Relaxed surfaces of HfSc4N4 (I4/m)

Miller indices refer to the conventional cell with roughly a = 7.1 Å, c = 4.5 Å. A slab's termination, or an adsorbate's site, needn't be the most stable one. Unless it was free, the lattice is the bulk crystal's, which may come from another functional.

A (001) slab with Sc8 beyond the crystal's formula (Hf10N40Sc48), relaxed in r2SCAN:
98
Lattice="10.1211 0 0 0 10.1211 0 0 0 26.2509" pbc="T T F"
N 8.15 1.024 7.505
N 1.025 1.972 7.503
Sc 6.188 2.086 7.543
Sc 2.087 3.934 7.54
Sc 8.034 6.187 7.54
Sc 3.933 8.035 7.543
N 9.096 8.149 7.503
N 1.971 9.097 7.505
Hf 0 0 7.585
Sc 2.897 0.926 7.574
Sc 9.196 2.897 7.571
Sc 0.925 7.224 7.571
Sc 7.224 9.195 7.574
Hf 5.061 0 9.688
N 3.069 0.99 9.746
N 6.073 2.055 9.682
N 9.133 3.068 9.744
N 2.057 4.05 9.678
Hf 0 5.061 9.691
N 8.064 6.071 9.678
N 0.988 7.053 9.744
N 4.048 8.066 9.682
N 7.052 9.131 9.746
Sc 8.01 1.056 9.777
Sc 1.058 2.114 9.778
Sc 4.048 2.95 9.781
Sc 7.173 4.046 9.782
Sc 2.948 6.075 9.782
Sc 6.073 7.171 9.781
Sc 9.063 8.007 9.778
Sc 2.111 9.065 9.777
Hf 0 0 12.023
Sc 2.95 1.022 11.992
N 8.152 1.004 12.008
N 1.011 1.977 12.012
Sc 6.106 2.127 11.992
Sc 9.106 2.948 11.99
N 4.073 3.079 11.997
Sc 2.13 4.023 11.99
N 7.049 4.066 12.002
Hf 5.061 5.061 12.019
N 3.072 6.055 12.002
Sc 7.991 6.098 11.99
N 6.048 7.042 11.997
Sc 1.015 7.173 11.99
Sc 4.016 7.994 11.992
N 9.11 8.145 12.012
N 1.969 9.117 12.008
Sc 7.171 9.099 11.992
Hf 5.061 0 14.228
N 3.092 1.004 14.243
N 6.071 1.977 14.239
N 1.989 4.066 14.248
Hf 0 5.061 14.231
N 8.132 6.055 14.248
N 4.05 8.145 14.239
N 7.03 9.117 14.243
Sc 8.01 1.022 14.259
Sc 1.045 2.127 14.259
Sc 4.046 2.948 14.261
N 9.134 3.079 14.254
Sc 7.19 4.023 14.261
Sc 2.931 6.098 14.261
N 0.987 7.042 14.254
Sc 6.075 7.173 14.261
Sc 9.076 7.994 14.259
Sc 2.111 9.099 14.259
N 8.13 0.99 16.505
Sc 2.95 1.056 16.474
Sc 6.119 2.114 16.473
Sc 9.109 2.95 16.47
N 4.073 3.068 16.507
Sc 2.112 4.046 16.469
Sc 8.009 6.075 16.469
N 6.048 7.053 16.507
Sc 1.012 7.171 16.47
Sc 4.002 8.007 16.473
N 1.991 9.131 16.505
Sc 7.171 9.065 16.474
Hf 0 0 16.563
N 1.012 2.055 16.569
N 7.118 4.05 16.572
Hf 5.061 5.061 16.56
N 3.004 6.071 16.572
N 9.109 8.066 16.569
Hf 5.061 0 18.666
Sc 7.958 0.926 18.677
N 3.09 1.024 18.746
N 6.086 1.972 18.748
Sc 1.127 2.086 18.708
Sc 4.136 2.897 18.68
Sc 7.147 3.934 18.71
Sc 2.974 6.187 18.71
Sc 5.985 7.224 18.68
Sc 8.994 8.035 18.708
N 4.036 8.149 18.748
N 7.031 9.097 18.746
Sc 2.164 9.195 18.677

A (001) slab with HfN2Sc12 beyond the crystal's formula (Hf10N38Sc48), relaxed in r2SCAN:
96
Lattice="10.1211 0 0 0 10.1211 0 0 0 26.2509" pbc="T T F"
Sc 9.224 2.842 7.423
Sc 2.893 0.913 7.55
N 8.128 1.025 7.493
N 1.037 1.971 7.482
Sc 6.196 2.087 7.539
Sc 2.066 3.93 7.535
Sc 8.081 6.16 7.541
Sc 3.925 8.033 7.54
N 9.091 8.155 7.509
N 1.984 9.094 7.506
Sc 7.232 9.187 7.547
Sc 0.917 7.248 7.557
Hf 10.119 -0.001 7.736
Hf 0.015 5.116 9.642
N 3.075 0.997 9.742
N 6.07 2.077 9.669
N 2.053 4.068 9.669
N 8.074 6.044 9.674
N 4.059 8.055 9.674
N 7.037 9.134 9.743
Hf 5.045 10.115 9.669
Sc 7.957 1.005 9.766
Sc 1.113 2.103 9.76
Sc 4.041 2.958 9.78
Sc 7.072 4.105 9.778
Sc 2.965 6.077 9.779
N 1.004 7.025 9.754
Sc 6.077 7.169 9.779
Sc 9.062 8.005 9.773
Sc 2.12 9.052 9.773
Hf 10.116 0.014 11.97
Sc 2.964 1.019 11.993
N 8.139 1.012 11.988
N 1.003 1.988 11.988
Sc 6.105 2.127 11.997
N 4.065 3.076 11.999
Sc 2.11 4.021 11.984
N 7.065 4.054 12.003
Hf 5.056 5.054 12.01
N 3.072 6.053 11.997
Sc 8.008 6.077 11.983
N 6.051 7.055 11.995
Sc 1.019 7.177 11.998
Sc 4.018 8.002 11.996
N 9.109 8.148 12.004
N 1.974 9.12 12.005
Sc 7.165 9.093 11.994
Sc 9.103 2.96 12.071
N 3.087 1.001 14.245
N 6.072 1.973 14.247
Hf 0.004 5.067 14.241
N 8.116 6.067 14.248
Sc 6.079 7.161 14.18
Sc 8.016 1.028 14.257
Sc 1.042 2.119 14.255
Sc 4.041 2.945 14.252
N 9.13 3.066 14.256
Sc 7.174 4.044 14.268
N 1.989 4.068 14.254
Sc 2.951 6.1 14.267
N 0.996 7.045 14.251
Sc 9.077 7.994 14.254
N 4.057 8.133 14.263
Sc 2.097 9.102 14.258
N 7.042 9.109 14.263
Hf 5.066 10.107 14.281
N 8.145 0.987 16.508
Sc 2.941 1.069 16.478
Sc 6.12 2.116 16.478
Sc 9.104 2.952 16.472
N 4.057 3.096 16.497
Sc 2.095 4.044 16.472
Sc 8.11 6.016 16.473
Sc 1.019 7.163 16.471
Sc 3.948 8.018 16.491
N 1.986 9.124 16.509
Sc 7.225 9.116 16.485
Hf 0.016 0.006 16.582
N 1.001 2.066 16.577
N 7.108 4.077 16.577
Hf 5.045 5.005 16.608
N 3.008 6.053 16.582
N 9.112 8.044 16.582
Hf 5.062 0.001 18.515
Sc 7.95 0.934 18.704
N 3.076 1.027 18.744
N 6.091 1.966 18.742
Sc 1.136 2.088 18.711
Sc 4.143 2.873 18.694
Sc 7.101 3.961 18.71
Sc 2.995 6.191 18.716
Sc 8.986 8.034 18.712
Sc 2.167 9.208 18.701
Sc 5.958 7.279 18.828
N 4.023 8.151 18.768
N 7.053 9.096 18.758

A (001) slab with HfN2Sc4 beyond the crystal's formula (Hf10N38Sc40), relaxed in r2SCAN:
88
Lattice="7.1567 0 0 0 14.3134 0 0 0 24.0007" pbc="T T F"
Hf 0.005 0 7.437
N 2.095 7.859 7.449
N 2.096 0.692 7.498
N 6.461 2.101 7.49
Sc 5.873 4.261 7.534
N 0.688 5.09 7.498
Sc 2.722 5.779 7.545
Hf 0.091 7.23 7.477
N 6.465 9.246 7.492
N 0.702 12.231 7.502
N 5.077 13.619 7.499
Sc 4.359 1.322 7.561
Sc 1.361 2.778 7.571
Sc 4.324 8.591 7.56
Sc 1.346 9.997 7.57
Sc 5.826 11.526 7.564
Sc 2.797 12.982 7.561
N 4.291 1.445 9.718
N 1.451 2.864 9.724
Hf 3.578 3.59 9.715
N 5.7 4.283 9.706
N 2.867 5.707 9.717
N 4.291 8.601 9.73
N 1.455 10.039 9.732
Hf 3.583 10.731 9.73
N 5.711 11.453 9.724
N 2.871 12.869 9.721
Sc 2.229 0.77 9.765
Sc 6.393 2.223 9.765
Sc 0.75 4.937 9.752
Sc 4.916 6.388 9.792
Sc 2.236 7.927 9.755
Sc 6.39 9.37 9.753
Sc 0.77 12.086 9.769
Sc 4.932 13.542 9.765
Hf 0 0 12
N 2.106 0.692 11.999
Sc 4.347 1.354 11.999
N 6.463 2.106 11.998
Sc 1.354 2.812 11.999
Sc 5.799 4.343 11.999
N 0.686 5.055 12.001
Sc 2.803 5.8 11.999
N 5.053 6.464 11.995
Hf 0 7.157 12
N 2.104 7.85 12.006
Sc 4.353 8.514 12.002
N 6.47 9.259 12
Sc 1.358 9.97 12.002
Sc 5.802 11.501 12.002
N 0.694 12.207 12.003
Sc 2.81 12.96 12.002
N 5.05 13.621 12.001
Sc 2.225 0.771 14.236
Sc 6.387 2.227 14.232
Sc 0.767 4.943 14.248
Sc 4.921 6.386 14.246
Sc 2.241 7.925 14.209
Sc 6.407 9.376 14.249
Sc 0.764 12.091 14.236
Sc 4.927 13.543 14.236
N 4.285 1.444 14.28
N 1.445 2.861 14.276
Hf 3.574 3.582 14.271
N 5.702 4.275 14.268
N 2.865 5.712 14.271
N 4.29 8.606 14.283
N 1.456 10.03 14.295
Hf 3.579 10.724 14.285
N 5.706 11.449 14.277
N 2.865 12.868 14.282
Sc 4.36 1.331 16.44
Sc 1.33 2.787 16.437
Sc 5.81 4.316 16.431
Sc 2.833 5.722 16.441
Sc 5.796 11.535 16.43
Sc 2.797 12.992 16.44
N 2.08 0.694 16.502
N 6.454 2.082 16.499
N 0.692 5.068 16.509
Hf 7.066 7.083 16.524
Sc 4.435 8.534 16.456
N 6.468 9.224 16.503
Sc 1.284 10.052 16.467
N 0.696 12.212 16.511
N 5.061 13.621 16.503
Hf 7.152 0 16.564
N 5.062 6.454 16.551

A (001) slab with HfSc4 beyond the crystal's formula (Hf10N36Sc40), relaxed in r2SCAN:
86
Lattice="7.1567 0 0 0 14.3134 0 0 0 24.0007" pbc="T T F"
Hf 0.024 0.048 7.434
N 2.105 0.712 7.496
N 6.461 2.11 7.499
N 0.696 5.057 7.48
Hf 0.151 7.088 7.481
N 2.097 7.833 7.458
Sc 4.236 8.514 7.543
Sc 5.809 11.643 7.531
N 0.701 12.251 7.491
N 5.08 13.642 7.504
Sc 4.353 1.339 7.568
Sc 1.369 2.797 7.582
Sc 5.855 4.227 7.552
Sc 2.765 5.73 7.58
Sc 1.427 10.022 7.564
Sc 2.787 13.002 7.562
N 4.295 1.447 9.728
N 1.454 2.859 9.745
Hf 3.587 3.588 9.733
N 5.714 4.278 9.723
N 2.885 5.688 9.748
Sc 2.215 7.913 9.742
N 4.294 8.598 9.715
N 1.435 10.04 9.718
Hf 3.586 10.717 9.689
N 5.714 11.467 9.695
N 2.871 12.877 9.716
Sc 2.227 0.775 9.772
Sc 6.402 2.218 9.782
Sc 0.766 4.927 9.771
Sc 4.936 6.403 9.782
Sc 6.382 9.369 9.762
Sc 0.766 12.087 9.754
Sc 4.924 13.555 9.769
Hf 0 0 12
N 2.106 0.69 12
Sc 4.348 1.359 12.01
N 6.467 2.106 12.014
Sc 1.363 2.809 12.019
Sc 5.803 4.343 12.015
N 0.688 5.056 12.018
Sc 2.818 5.797 12.012
N 5.058 6.468 11.999
Hf 0 7.157 12
N 2.099 7.846 12.002
Sc 4.339 8.517 11.989
N 6.469 9.257 11.983
Sc 1.353 9.971 11.986
Sc 5.794 11.504 11.982
N 0.69 12.207 11.986
Sc 2.809 12.955 11.991
N 5.05 13.623 12
Sc 2.233 0.758 14.232
Sc 6.391 2.226 14.247
Sc 0.774 4.944 14.238
Sc 2.22 7.911 14.219
Sc 6.391 9.386 14.23
Sc 0.754 12.095 14.219
Sc 4.93 13.538 14.229
N 4.285 1.436 14.285
N 1.443 2.847 14.306
Hf 3.571 3.597 14.312
N 5.722 4.274 14.283
N 2.862 5.715 14.285
Sc 4.941 6.401 14.258
N 4.272 8.625 14.253
N 1.443 10.035 14.278
Hf 3.57 10.726 14.267
N 5.703 11.454 14.256
N 2.862 12.866 14.273
Sc 4.369 1.311 16.439
Sc 5.73 4.291 16.437
Sc 4.392 8.583 16.421
Sc 1.301 10.086 16.449
Sc 5.788 11.516 16.418
Sc 2.804 12.975 16.433
N 2.076 0.671 16.497
N 6.456 2.063 16.51
Sc 1.347 2.67 16.47
Sc 2.92 5.799 16.458
N 5.06 6.481 16.542
Hf 7.006 7.225 16.52
N 6.461 9.256 16.521
N 0.695 12.203 16.501
N 5.051 13.602 16.504
Hf 7.133 14.265 16.567
